Relaxed structures: amorphous Ge22Se72S6

A learned potential made each cell by melting and quenching, and DFT then relaxed it at 0 K.

A cell of the glass, with its volume free (22 Ge, 6 S and 72 Se atoms), relaxed in r2SCAN+rVV10:
100
Lattice="14.4874 0 0 0 14.4874 0 0 0 14.4874" pbc="T T T"
Se 12.182 8.871 0.083
Se 6.369 11.987 0.186
Ge 2.839 4.653 0.331
Se 12.56 1.8 0.418
Se 13.41 12.455 0.644
Se 1.123 9.087 0.651
Ge 10.242 1.878 0.916
Se 9.361 14.132 0.95
Se 5.462 0.844 1.15
Se 5.077 4.996 1.059
Se 2.565 12.296 1.345
Ge 4.756 13.075 1.542
Se 7.125 8.802 1.682
Se 11.834 5.597 1.838
Ge 13.225 0.024 1.854
Se 1.089 4.914 1.893
Se 8.885 10.367 1.867
Se 3.014 8.569 2.03
Ge 10.8 8.975 2.034
S 0.659 0.784 2.655
Se 10.071 6.828 2.791
Se 10.104 2.908 3.079
Ge 2.118 6.652 3.131
Ge 4.892 4.375 3.327
Se 12.429 10.166 3.253
S 3.851 2.398 3.4
Se 11.733 13.939 3.626
Se 6.911 7.873 3.796
Se 4.647 12.805 3.907
Se 8.019 2.369 3.969
S 0.94 11.872 4.195
Se 7.057 4.505 4.316
Se 6.663 14.017 4.252
Se 0.47 7.786 4.413
Se 5.607 9.856 4.552
Ge 0.65 14.089 4.55
Se 3.708 5.903 4.722
Se 2.41 2.688 5.118
Se 11.169 10.964 5.063
Se 13.444 6.274 5.341
Se 13.007 14.446 5.575
Se 2.429 0.485 5.877
Se 7.745 12.924 6.006
Se 0.318 11.153 6.191
Se 10.87 9.037 6.329
Se 5.694 1.588 6.53
Se 14.063 3.034 6.553
Se 7.557 7.229 6.846
Se 5.671 10.08 6.868
Se 0.03 5.285 7.208
Se 8.566 3.825 7.464
Se 2.037 8.039 7.534
Se 2.132 11.895 7.494
Ge 6.605 14.197 7.69
Se 9.242 6.044 7.937
Ge 3.481 9.933 7.89
Se 5.615 6.39 7.972
Se 12.575 9.05 7.97
Se 10.161 12.123 8.217
S 0.122 0.072 8.321
Se 11.165 1.415 8.62
Ge 13.481 1.987 8.635
Se 4.969 2.586 8.558
Ge 6.579 4.328 8.674
Se 4.566 13.487 8.718
Se 8.123 0.677 9.219
Ge 11.091 10.273 9.378
Se 2.918 5.113 9.529
Ge 11.372 13.722 9.536
Se 11.913 5.688 9.644
Se 1.745 7.172 9.686
Se 13.68 13.171 9.791
S 9.522 8.734 9.898
Se 4.037 9.868 10.241
Ge 4.9 12.058 10.572
Se 14.198 2.911 10.685
Se 7.209 4.445 11.001
Ge 11.004 7.441 10.974
Se 7.209 11.586 10.973
Ge 8.181 13.737 11.106
Ge 12.299 4.169 11.426
Se 13.06 8.649 11.356
Se 12.037 10.795 11.51
Ge 3.975 5.218 11.677
Se 6.055 6.342 11.734
Se 10.479 13.552 11.754
Se 10.407 2.712 11.853
Se 3.586 13.381 12.093
Se 4.43 2.956 12.345
S 7.11 0.648 12.459
Se 9.801 6.61 12.85
Se 13.501 5.316 13.133
Se 2.063 9.724 13.084
Se 2.542 6.346 13.158
Se 0.05 13.228 13.209
Ge 2.156 12.097 13.502
Se 2.479 2.628 13.634
Se 9.403 3.449 13.836
Ge 11.775 6.563 14.182
Ge 7.19 14.212 14.48

A cell of the glass, with its volume free (22 Ge, 6 S and 72 Se atoms), relaxed in r2SCAN+rVV10:
100
Lattice="14.6589 0 0 0 14.6589 0 0 0 14.6589" pbc="T T T"
Ge 11.745 11.072 0.038
Se 8.938 4.098 0.446
Ge 5.258 9.665 0.421
S 6.199 7.622 0.623
Se 10.847 0.706 0.721
Ge 8.699 1.709 0.813
Se 13.403 12.567 0.849
Se 5.819 14.187 0.794
Ge 11.941 2.757 1.242
Se 14.263 2.408 1.518
Se 10.174 10.65 1.773
Se 10.325 6.957 1.924
Se 5.124 10.935 2.424
Se 7.261 13.851 2.612
Se 11.363 8.89 2.771
Se 7.69 1.48 2.961
Se 3.298 7.394 2.972
Se 1.273 10.534 2.953
Se 5.989 4.775 3.051
Se 1.665 14.366 3.201
Se 11.461 3.66 3.427
Ge 3.406 9.679 3.543
Se 7.17 8.43 3.627
Ge 13.827 3.375 3.667
Se 0.297 5.458 3.711
Ge 8.887 6.79 3.817
Ge 5.382 6.884 3.953
Se 11.043 0.482 4.242
Se 3.172 2.882 4.294
Se 7.931 4.657 4.361
Se 12.998 6.624 4.431
Ge 1.351 12.37 4.447
Se 10.203 12.945 4.572
Ge 1.667 1.196 5.039
Se 13.916 12.766 5.506
Se 14.165 2.034 5.576
Se 13.974 8.373 5.63
Se 7.012 11.692 5.818
Se 3.328 12.236 5.776
Se 10.012 7.139 5.902
Se 3.706 9.905 5.897
Se 5.194 6.957 6.344
Se 9.932 9.449 6.264
Ge 10.665 1.204 6.464
Ge 3.642 3.663 6.502
Ge 8.805 13.144 6.498
Se 10.61 3.596 6.701
Se 3.098 5.989 6.683
S 8.527 0.642 6.929
Se 5.888 3.063 6.858
Se 2.482 0.419 7.137
Se 7.8 9.952 7.176
Se 13.966 11.166 7.194
Se 14.22 5.065 7.712
Ge 13.924 7.421 7.83
Se 12.249 0.189 7.943
Se 2.22 2.573 8.049
Se 9.859 12.096 8.412
Se 7.66 5.926 8.574
Se 11.74 7.426 8.855
Se 0.634 12.148 8.892
Ge 6.371 3.99 9.006
Se 1.058 8.544 8.976
Se 10.756 3.542 9.062
Ge 12.428 5.216 9.268
Se 10.695 14.009 9.465
Se 2.175 6.699 9.908
Se 5.976 0.813 10.21
Se 7.712 2.395 10.172
S 12.369 10.334 10.176
Se 8.662 9.766 10.384
Se 4.52 4.415 10.456
Se 8.849 6.079 10.603
Se 4.284 9.334 10.814
Ge 13.955 11.756 10.823
Se 2.354 1.122 11.019
Se 14.644 3.575 11.048
Ge 4.446 2.201 11.372
S 13.244 5.263 11.359
Se 7.857 7.932 11.647
Ge 10.652 10.106 11.638
S 13.493 13.714 11.829
Se 4.804 11.309 11.962
Se 1.697 6.742 12.208
Se 0.888 10.977 12.408
Ge 3.584 8.06 12.741
Se 13.904 2.136 12.799
Se 10.411 12.039 12.98
Se 10.83 8.212 13.062
Ge 1.508 1.508 13.207
Se 6.57 10.735 13.382
Se 5.292 6.555 13.531
Ge 0.032 12.88 13.53
Se 4.805 2.269 13.735
Se 7.437 0.329 13.931
Se 12.837 9.118 13.913
Se 2.717 3.302 14.171
Se 11.083 4.159 14.154
S 3.136 9.425 14.436
Se 1.779 14.187 14.461

A cell of the glass, with its volume free (22 Ge, 6 S and 72 Se atoms), relaxed in r2SCAN+rVV10:
100
Lattice="14.4857 0 0 0 14.4857 0 0 0 14.4857" pbc="T T T"
Se 12.649 1.01 0.143
Se 8.791 3.181 0.081
Ge 13.736 5.239 0.167
Se 10.738 9.984 0.329
Se 5.522 7.36 0.791
Se 9.42 6.833 0.878
Se 12.887 7.356 0.916
Se 9.338 11.771 0.893
Ge 0.356 8.676 1.016
Se 0.024 2 1.168
Ge 7.31 10.567 1.249
Se 5.131 2.741 1.366
S 14.129 10.788 1.393
Se 9.919 4.648 1.518
Se 7.367 2.302 1.747
Se 5.952 12.439 1.868
Se 1.865 13.584 2.073
Se 13.712 3.968 2.163
Se 4.426 4.86 2.239
Ge 7.447 7.294 2.168
Se 3.155 9.917 2.38
Ge 1.317 11.378 2.747
Se 1.813 8.02 2.776
Se 12.267 13.228 2.849
S 7.618 9.341 3.088
S 7.597 5.988 3.967
Se 2.786 2.254 4.068
Se 11.358 9.852 4.071
Ge 2.379 14.404 4.233
Ge 5.561 5.181 4.326
Se 11.091 1.975 4.441
S 8.693 13.651 4.492
Se 10.661 5.685 4.551
Ge 12.742 11.688 4.598
Ge 10.867 14.134 4.551
Se 4.391 13.285 4.709
Se 0.553 11.157 4.997
Se 7.146 1.778 5.117
Se 4.355 6.956 5.286
Se 2.253 5.726 5.365
Se 12.674 6.507 5.473
Se 14.178 3.852 5.647
Ge 9.313 2.465 5.948
Se 0.716 14.407 5.909
Ge 1.364 2.2 5.955
Se 5.802 3.501 5.998
Se 6.734 11.046 6.008
Ge 11.671 8.588 6.052
Se 8.841 12.037 6.192
Se 11.881 12.995 6.414
Se 9.594 4.76 6.451
Se 1.121 7.378 6.533
Se 4.778 13.997 6.911
Se 9.604 8.029 7.11
Se 13.111 9.668 7.617
Se 5.386 11.878 7.742
Ge 14.194 3.633 8.037
Se 9.054 1.424 8.101
Se 1.952 2.819 8.199
Se 12.663 1.833 8.251
Se 9.306 10.027 8.289
Se 6.686 5.67 8.64
Se 2.542 10.207 8.741
Se 1.256 6.735 8.8
Se 13.716 5.633 9.219
Ge 11.481 10.237 9.263
Ge 10.733 2.466 9.445
S 6.158 9.347 9.54
Se 10.444 4.793 9.849
Se 11.534 12.56 9.86
Se 2.275 14.07 9.893
Se 5.369 2.399 10.121
Ge 6.196 7.246 10.333
Se 0.767 10.438 10.268
Ge 8.11 4.844 10.369
Ge 4.104 9.493 10.414
Se 11.592 8.814 11.148
Se 7.401 2.7 11.216
Se 3.992 7.24 11.224
Ge 2.012 12.183 11.323
Se 0.109 2.494 11.434
Se 10.682 1.356 11.567
Se 3.8 3.37 11.561
Se 7.953 13.26 11.659
Se 8.334 10.955 11.835
Ge 1.545 0.661 11.888
Se 7.882 6.659 11.9
Se 4.048 11.18 12.08
Se 12.069 12.361 12.141
Se 0.693 7.101 12.354
Ge 10.614 10.539 12.512
Ge 12.577 2.331 12.648
Se 12.122 4.65 12.989
Se 3.344 1.668 13.107
Se 0.895 13.241 13.151
Se 1.618 8.92 13.507
S 7.534 14.181 13.606
Se 1.422 5.314 13.694
Se 6.588 9.113 13.99
Se 5.537 13.483 14.293

A cell of the glass, with its volume free (22 Ge, 6 S and 72 Se atoms), relaxed in r2SCAN+rVV10:
100
Lattice="14.6504 0 0 0 14.6504 0 0 0 14.6504" pbc="T T T"
S 4.401 8.748 0.05
Se 10.739 14.174 0.268
Se 4.903 3.715 0.35
Se 12.551 10.343 0.418
Se 1.839 11.615 0.585
Se 2.827 0.315 0.704
Se 8.877 12.844 0.657
Se 12.057 6.337 0.892
Ge 9.213 4.308 1.052
Se 0.912 7.908 1.27
Ge 5.002 14.258 1.436
Se 2.315 6.022 1.506
Se 8.436 2.171 1.616
Se 11.449 4.284 1.843
Se 7.633 5.943 1.784
Se 5.444 11.959 1.899
Se 9.169 9.29 1.998
Ge 6.221 2.852 2.161
Se 0.333 3.371 2.664
Ge 12.2 10.592 2.768
Se 0.293 14.292 3.103
Se 5.51 0.935 3.362
Se 11.277 12.7 3.381
Se 6.551 4.792 3.521
Se 10.898 8.734 3.467
Se 3.003 5.849 3.751
Se 14.299 10.739 3.87
Se 6.144 12.189 4.119
Se 14.077 7.033 4.188
Ge 14.546 1.67 4.269
Ge 0.795 5.075 4.274
Ge 13.446 12.909 4.327
S 12.35 1.815 4.752
Se 4.219 11.412 5.314
Se 10.755 6.028 5.719
Se 2.697 14.394 5.704
Ge 13.099 6.06 6.121
Se 6.296 8.142 6.079
Se 1.329 1.698 6.156
Se 0.075 4.343 6.43
Se 4.526 4.637 6.386
Se 8.314 3.848 6.626
Ge 12.187 0.675 6.661
Se 5.997 1.195 6.704
Se 13.314 13.251 6.667
Ge 5.68 10.334 6.876
Se 9.879 0.303 7.015
Se 7.659 11.71 6.95
Se 10.84 9.784 7.114
Se 2.367 7.466 7.18
S 1.543 11.395 7.239
Ge 4.693 6.859 7.265
Se 4.082 0.065 7.521
Ge 6.171 3.4 7.553
Ge 10.883 7.482 7.607
Se 14.576 9.965 7.651
Ge 9.422 2.36 8.102
S 13.022 6.99 8.146
Se 11.488 3.511 8.507
Se 12.996 1.727 8.635
Se 7.027 13.202 8.618
Se 2.907 11.665 8.935
Se 4.66 10.058 8.988
S 5.329 6.578 9.379
Se 9.366 6.963 9.382
Se 1.901 8.04 9.426
Ge 10.494 10.19 9.452
Se 13.672 11.08 9.587
Se 2.168 4.214 9.673
Se 8.401 9.099 9.83
Se 6.55 3.653 9.898
Se 7.981 1.792 9.96
Se 10.325 12.48 9.999
Ge 3.261 6.267 10.206
Se 8.044 12.302 10.553
Se 12.42 9.456 10.722
Se 11.282 0.911 11.561
Se 12.678 5.41 11.598
Se 3.69 12.823 11.919
S 3.604 1.921 11.952
Ge 2.587 3.898 11.974
Se 14.507 13.087 12.023
Se 13.334 1.849 12.291
Se 1.411 9.57 12.346
Se 3.763 5.919 12.487
Se 14.634 6.018 12.695
Se 10.234 8.154 12.732
Se 5.215 9.457 12.791
Ge 1.713 11.892 12.886
Se 5.435 11.789 13.121
Se 9.274 4.61 13.333
Ge 11.151 6.04 13.363
Se 9.977 1.219 13.465
Se 14.212 0.174 13.649
Se 0.813 3.978 13.563
Se 8.864 11.212 13.621
Ge 4.298 1.636 14.035
Se 6.204 0.228 14.102
Ge 2.225 9.35 14.576
Ge 10.346 9.616 14.602

A cell of the glass, with its volume free (22 Ge, 6 S and 72 Se atoms), relaxed in r2SCAN+rVV10:
100
Lattice="14.6288 0 0 0 14.6288 0 0 0 14.6288" pbc="T T T"
Se 1.091 4.525 0.156
Se 8.147 2.221 0.354
Ge 13.87 5.908 0.635
Se 4.375 11.082 0.577
Se 6.221 4.943 0.879
Se 11.011 8.459 0.947
Se 11.813 4.788 0.974
Se 12.322 0.959 1.481
Se 1.08 14.107 1.529
Se 7.39 0.377 1.702
Se 5.222 6.85 1.837
Se 2.698 10.1 1.963
S 0.01 7.392 2.12
Ge 12.368 3.083 2.525
Ge 12.807 8.605 2.505
Se 13.498 10.891 2.536
Se 2.942 14.249 2.877
Ge 9.892 7.877 2.97
Se 10.368 12.817 3.011
Se 8.79 5.783 3.063
Se 14.545 3.014 3.403
Se 8.063 9.328 3.377
Ge 6.929 7.229 3.478
Ge 12.027 14.45 3.541
Se 8.797 14.565 3.475
Se 6.169 12.46 3.574
Se 3.896 9.16 3.734
Se 10.649 3.191 4.153
Se 11.74 7.788 4.439
Se 6.804 3.358 4.514
Se 3.202 5.076 4.549
Se 5.343 1.546 4.569
Ge 4.389 11.309 4.681
Se 2.501 12.765 4.67
Se 13.997 13.791 4.72
Ge 13.629 11.443 4.833
Se 14.267 4.634 5.115
Se 11.477 1.328 5.311
Ge 5.309 4.9 5.612
Se 6.309 7.047 5.757
Ge 6.581 12.92 5.862
Se 0.606 10.169 6.045
Ge 1.717 4.058 6.098
Se 2.189 1.746 6.198
Se 11.755 11.084 6.24
Se 8.858 12.793 6.463
Se 5.522 0.343 6.601
S 5.301 11.276 6.739
Se 10.179 4.767 7.341
Ge 13.374 9.935 7.547
Se 8.082 1.882 7.703
Se 5.226 3.949 7.779
Se 10.478 8.346 7.773
Se 12.754 7.653 7.878
Se 1.239 13.405 7.979
Se 13.356 1.821 8.134
Ge 1.016 1.136 8.161
Se 1.387 5.08 8.193
Ge 8.556 14.274 8.298
Se 10.147 2.801 8.607
S 4.187 7.452 8.588
Ge 3.653 5.279 8.906
Ge 9.687 6.462 8.96
Se 13.691 13.137 8.983
Se 7.349 6.843 9.234
Se 7.238 9.197 9.28
Se 13.727 10.931 9.686
Se 6.989 13.168 9.747
Se 10.481 14.29 9.693
Se 2.954 10.751 9.751
Se 3.938 0.863 9.941
Se 13.47 3.258 9.994
Se 1.771 1.776 10.316
Ge 3.258 8.46 10.336
Se 1.132 7.42 10.518
S 10.707 5.991 10.891
Ge 8.988 12.957 11.01
Se 4.053 4.753 11.188
Se 9.878 10.76 11.193
S 7.1 2.11 11.313
Ge 4.861 2.504 11.352
Se 9.054 4.579 11.403
Se 7.764 9.804 11.483
Se 3.957 11.94 11.52
Se 12.512 2.279 11.916
Se 7.518 6.053 12.405
Se 4.47 8.296 12.391
Ge 0.962 7.667 12.868
Se 14.31 13.881 13.069
Ge 7.318 0.904 13.191
Se 13.354 7.052 13.24
Ge 3.437 10.309 13.171
Se 8.731 13.615 13.25
Se 14.271 1.68 13.271
Se 1.106 9.982 13.439
Se 4.096 2.145 13.581
Se 5.146 0.061 13.765
Se 1.768 13.436 13.896
Se 2.494 6.314 14.118
S 7.993 5.851 14.556

A cell of the glass, with its volume free (22 Ge, 6 S and 72 Se atoms), relaxed in r2SCAN+rVV10:
100
Lattice="14.4358 0 0 0 14.4358 0 0 0 14.4358" pbc="T T T"
Se 13.59 1.097 0.383
Se 8.365 1.353 0.427
Se 7.404 9.049 0.391
Ge 3.88 1.186 0.642
Se 2.641 10.193 0.594
Se 5.116 3.199 0.888
Se 4.298 6.954 0.926
Ge 0.856 13.958 0.983
Se 7.858 5.365 1.128
Se 11.969 7.465 1.11
Se 1.663 4.093 1.446
Ge 6.858 14.207 1.415
Se 11.202 13.632 1.543
Se 12.047 5.225 1.927
Se 7.604 12.025 1.97
Se 14.411 12.134 2.265
Se 2.52 0.422 2.423
Se 8.828 2.464 2.436
Se 0.736 7.506 2.368
Ge 14.364 5.281 2.53
Ge 6.472 2.815 2.8
Se 13.094 8.516 2.868
Ge 9.722 12.394 2.93
Se 10.257 10.084 3.324
Ge 7.48 5.986 3.421
Se 5.937 0.592 3.474
Se 11.991 2.39 3.682
Ge 11.911 14.429 3.662
Se 6.833 8.248 3.763
Se 4.027 11.216 3.785
Se 3.336 9.027 4.241
Se 14.051 13.403 4.193
S 6.068 4.451 4.306
Se 9.588 5.757 4.608
Se 0.318 4.855 4.839
Se 9.999 13.687 4.907
Se 5.171 8.161 5.422
Se 3.218 12.732 5.379
Ge 13.263 3.161 5.531
Se 10.489 10.457 5.673
Se 3.953 1.987 5.893
Se 8.61 2.748 6.169
Se 12.619 7.233 6.28
Se 0.126 1.389 6.488
Se 8.796 6.724 6.621
Ge 10.565 8.338 6.706
Se 0.298 10.352 6.894
Se 7.338 0.962 6.998
S 4.562 12.412 7.084
Ge 2.093 2.463 7.244
Se 11.825 4.07 7.224
Se 10.543 2.148 7.51
Se 1.979 4.83 7.577
Ge 5.429 2.119 7.75
Se 2.352 9.741 7.905
Ge 13.316 8.741 7.992
Se 12.288 13.737 8.103
Se 5.888 4.379 8.372
Se 10.024 13.228 8.56
Se 3.244 11.71 8.731
Se 11.156 9.466 8.751
Se 2.268 0.874 9.026
Ge 3.731 5.029 9.166
S 4.015 7.241 9.387
Se 0.093 7.313 9.463
Se 13.556 12.303 9.49
Se 4.547 0.898 9.612
Se 9.651 5.105 9.802
Se 7.335 10.56 9.808
Se 7.7 8.311 9.994
Se 1.059 3.278 10.782
Ge 10.046 14.12 10.778
Se 7.494 2.292 10.887
Se 11.402 1.615 11.025
Ge 5.603 7.569 10.953
S 3.143 4.016 11.08
Se 11.15 6.406 11.085
Ge 9.666 3.204 11.262
S 1.481 10.475 11.348
Ge 0.382 8.525 11.469
Se 13.226 13.249 11.606
Se 7.869 0.081 11.677
Se 12.644 9.24 12.111
Se 7.81 11.41 12.097
Se 4.828 9.398 12.213
Se 11.052 12.503 12.194
Se 6.217 5.705 12.278
Se 14.091 4.16 12.474
Se 1.528 7.018 12.89
Se 10.02 6.25 13.121
Se 2.61 1.802 13.168
Se 8.934 9.711 13.192
Se 10.369 3.944 13.428
S 1.642 13.241 13.431
Ge 1.093 11.079 13.461
Ge 3.307 8.354 13.72
Se 13.317 10.348 14.088
Ge 0.684 2.808 14.17
Se 5.161 13.782 14.261
Ge 6.446 6.877 14.368
